Relaxed structures: AlAs/GaAs0.5625P0.4375 on GaAs0.8125P0.1875(001)

Each layer is strained to the substrate's lattice, and an alloy is one quasirandom cell.

Bulk GaAs0.5625P0.4375, strained in its (001) plane (9 As, 16 Ga and 7 P atoms), relaxed in r2SCAN+rVV10:
32
Lattice="7.9352 0 0 0 7.9352 0 0 0 11.0044" pbc="T T T"
Ga 3.978 3.969 0.603
Ga 7.927 4.019 0.649
Ga 4.018 7.932 0.64
Ga 7.884 7.883 0.688
As 2 3.984 2.04
As 5.937 3.982 2.042
As 1.999 7.919 2.038
P 5.936 7.918 2.039
Ga 5.949 1.937 3.38
Ga 1.985 1.982 3.438
Ga 5.901 5.995 3.429
Ga 2.037 5.954 3.487
As 3.99 1.977 4.828
As 7.911 1.977 4.826
P 3.992 5.959 4.827
As 7.914 5.958 4.825
Ga 4.022 4.019 6.192
Ga 7.88 3.97 6.24
Ga 4.015 7.885 6.201
Ga 7.887 7.933 6.249
As 1.999 3.983 7.587
P 5.935 3.982 7.591
As 1.998 7.921 7.586
P 5.935 7.921 7.591
Ga 5.901 1.984 8.895
Ga 5.948 5.952 8.941
Ga 2.036 1.977 8.978
Ga 1.985 5.959 9.023
P 3.992 1.976 10.306
As 7.913 1.976 10.305
P 3.988 5.958 10.304
P 7.912 5.96 10.303

A superlattice of the two layers (24 Al, 39 As, 24 Ga and 9 P atoms), relaxed in r2SCAN:
96
Lattice="7.9352 0 0 0 7.9352 0 0 0 33.6593" pbc="T T T"
Al 3.978 4.007 0.713
Al 7.926 3.97 0.744
Al 3.967 7.897 0.73
Al 0.002 7.932 0.761
As 1.993 3.974 2.145
As 5.943 3.974 2.164
As 1.993 7.928 2.167
As 5.943 7.929 2.167
Al 1.992 1.988 3.576
Al 5.943 1.984 3.581
Al 1.984 5.947 3.589
Al 5.951 5.951 3.594
As 0.001 1.985 4.997
As 3.966 1.985 5.013
As 0.001 5.95 5.013
As 3.966 5.95 5.016
Al 0.001 0.003 6.43
Al 3.966 0.001 6.436
Al 0 3.964 6.432
Al 3.967 3.967 6.438
As 1.982 0.001 7.859
As 5.953 0.001 7.859
As 1.982 3.967 7.859
As 5.952 3.967 7.859
Al 1.983 1.984 9.283
Al 5.951 1.985 9.284
Al 1.983 5.951 9.283
Al 5.952 5.95 9.283
As 0.001 1.986 10.708
As 3.967 1.986 10.707
As 0.001 5.949 10.708
As 3.967 5.949 10.71
Al -0.001 0 12.127
Al 3.968 0.002 12.129
Al 0.004 3.968 12.135
Al 3.964 3.966 12.138
As 1.982 0.003 13.55
As 5.953 0.003 13.551
As 1.982 3.965 13.573
As 5.953 3.965 13.555
Al 1.976 1.972 14.992
Al 5.96 1.983 14.982
Al 1.984 5.964 14.981
Al 5.95 5.953 14.97
As 3.973 1.972 16.393
As 7.93 1.972 16.419
As 3.972 5.962 16.392
As 7.93 5.964 16.393
Ga 4.007 0 17.836
Ga 0.002 3.982 17.812
Ga 3.966 3.966 17.795
Ga 7.893 7.921 17.856
As 1.992 3.977 19.228
As 5.944 3.975 19.206
As 1.991 7.926 19.229
P 5.942 7.925 19.208
Ga 5.948 1.938 20.558
Ga 1.985 1.982 20.627
Ga 5.911 5.994 20.593
Ga 2.03 5.953 20.664
As 3.992 1.978 22.006
As 7.909 1.977 22.007
P 3.996 5.959 21.992
As 7.913 5.957 22.005
Ga 4.023 4.022 23.365
Ga 7.878 3.97 23.417
Ga 4.017 7.882 23.373
Ga 7.884 7.933 23.425
As 1.999 3.983 24.76
P 5.934 3.983 24.765
As 1.999 7.922 24.758
P 5.934 7.92 24.764
Ga 5.901 1.984 26.066
Ga 5.947 5.952 26.113
Ga 2.037 1.977 26.151
Ga 1.986 5.961 26.192
P 3.994 1.976 27.475
As 7.912 1.976 27.477
P 3.99 5.958 27.473
P 7.911 5.96 27.472
Ga 3.984 3.97 28.776
Ga 7.923 4.022 28.822
Ga 4.021 7.932 28.811
Ga 7.88 7.881 28.86
As 2.001 3.985 30.2
As 5.937 3.982 30.224
As 1.999 7.918 30.198
P 5.934 7.917 30.218
Ga 5.949 1.935 31.562
Ga 1.986 1.981 31.587
Ga 2.042 5.955 31.644
Ga 5.896 5.996 31.616
As 3.974 1.976 33
As 7.928 1.975 32.996
P 3.976 5.961 33.018
As 7.929 5.96 32.997
